Relaxed structures: Zn0.4375Cd0.5625Se/Cd0.8125Mg0.1875Se on Zn0.375Cd0.625Se(001)

Each layer is strained to the substrate's lattice, and an alloy is one quasirandom cell.

Bulk Cd0.8125Mg0.1875Se, strained in its (001) plane (13 Cd, 3 Mg and 16 Se atoms), relaxed in r2SCAN+rVV10:
32
Lattice="8.4004 0 0 0 8.4004 0 0 0 12.5625" pbc="T T T"
Cd 4.207 0.005 0.781
Mg 4.214 4.217 0.805
Cd 8.387 4.198 0.815
Cd 8.387 8.396 0.796
Se 2.153 4.199 2.316
Se 6.247 4.258 2.36
Se 2.102 8.395 2.368
Se 6.293 8.359 2.403
Cd 2.113 2.113 3.929
Cd 6.28 2.12 3.913
Cd 2.12 6.279 3.943
Mg 6.296 6.295 3.913
Se 8.351 6.292 5.442
Se 8.394 2.102 5.488
Se 4.199 2.151 5.54
Se 4.267 6.247 5.485
Mg 4.217 4.217 7.046
Cd 4.201 8.383 7.038
Cd 0.001 4.211 7.072
Cd 8.394 8.383 7.056
Se 2.163 4.202 8.579
Se 6.25 4.198 8.593
Se 2.103 8.395 8.637
Se 6.291 8.396 8.646
Cd 2.118 2.118 10.205
Cd 6.278 2.114 10.21
Cd 2.113 6.278 10.206
Cd 6.28 6.279 10.209
Se 8.397 2.103 11.776
Se 4.2 2.164 11.835
Se 4.197 6.252 11.824
Se 8.397 6.291 11.771

A superlattice of the two layers (33 Cd, 5 Mg, 48 Se and 10 Zn atoms), relaxed in r2SCAN:
96
Lattice="8.4004 0 0 0 8.4004 0 0 0 36.4185" pbc="T T T"
Zn 0.011 0.005 0.62
Cd 4.174 0 0.639
Zn 0.002 4.183 0.662
Cd 4.169 4.195 0.715
Se 6.411 8.396 2.029
Se 1.978 0.088 2.101
Se 6.419 4.202 2.097
Se 1.956 4.102 2.165
Zn 2.026 2.068 3.568
Cd 6.352 2.07 3.642
Cd 2.035 6.321 3.617
Cd 6.371 6.328 3.645
Se 4.058 2.093 4.966
Se 0.133 1.981 5.135
Se 4.195 6.298 5.123
Se 0.012 6.423 5.297
Cd 4.149 0.048 6.649
Cd 4.137 4.144 6.64
Cd 0.044 4.152 6.627
Zn 0.054 0.053 6.666
Se 6.418 0.127 8.036
Se 6.306 4.09 8.145
Se 1.982 0.003 8.183
Se 2.075 4.204 8.286
Zn 2.042 2.077 9.543
Zn 6.377 2.077 9.52
Cd 6.387 6.339 9.537
Zn 2.033 6.329 9.561
Se 4.21 2.064 10.724
Se 4.095 6.329 10.858
Se 0.008 2.089 10.965
Se 0.128 6.314 11.108
Cd 4.154 4.149 12.321
Cd 4.155 0.049 12.398
Zn 0.051 0.051 12.398
Zn 0.049 4.152 12.361
Se 6.403 4.193 13.706
Se 6.411 0.012 13.755
Se 1.995 0.133 13.909
Se 2.001 4.07 13.86
Cd 6.324 2.118 15.33
Cd 2.072 6.287 15.307
Cd 6.335 6.287 15.298
Zn 2.063 2.117 15.362
Se 0.094 2.11 16.832
Se 4.095 2.16 16.774
Se 4.209 6.243 16.855
Se 8.397 6.305 16.914
Cd 4.193 0.023 18.341
Mg 4.192 4.181 18.361
Cd 0.002 0.032 18.456
Cd 0.001 4.183 18.461
Se 2.18 4.196 19.929
Se 6.215 4.24 19.936
Se 2.132 0.002 19.989
Se 6.264 8.368 19.994
Cd 2.125 2.119 21.545
Cd 6.27 2.122 21.518
Cd 2.127 6.279 21.549
Mg 6.277 6.284 21.488
Se 8.336 6.291 23.015
Se 8.392 2.104 23.081
Se 4.275 6.237 23.084
Se 4.205 2.157 23.156
Mg 4.205 4.219 24.649
Cd 4.207 8.376 24.629
Cd 8.394 8.377 24.64
Cd 8.393 4.218 24.66
Se 2.158 4.204 26.169
Se 6.239 4.2 26.18
Se 2.107 8.395 26.222
Se 6.294 8.398 26.234
Cd 2.133 2.116 27.796
Cd 6.271 2.116 27.796
Cd 2.133 6.282 27.796
Cd 6.269 6.281 27.795
Se 8.398 2.106 29.343
Se 8.399 6.293 29.327
Se 4.207 2.153 29.445
Se 4.203 6.243 29.433
Cd 8.385 4.207 30.931
Cd 8.382 8.392 30.91
Mg 4.224 4.206 30.975
Cd 4.222 8.393 30.968
Se 2.133 4.209 32.443
Se 6.276 4.275 32.512
Se 2.073 8.389 32.5
Se 6.332 8.331 32.566
Cd 2.038 2.119 34.039
Cd 6.356 2.12 34.034
Cd 2.051 6.277 34.08
Mg 6.368 6.282 34.102
Se 4.195 2.121 35.525
Se 4.249 6.275 35.52
Se 8.399 2.111 35.718
Se 8.379 6.28 35.726
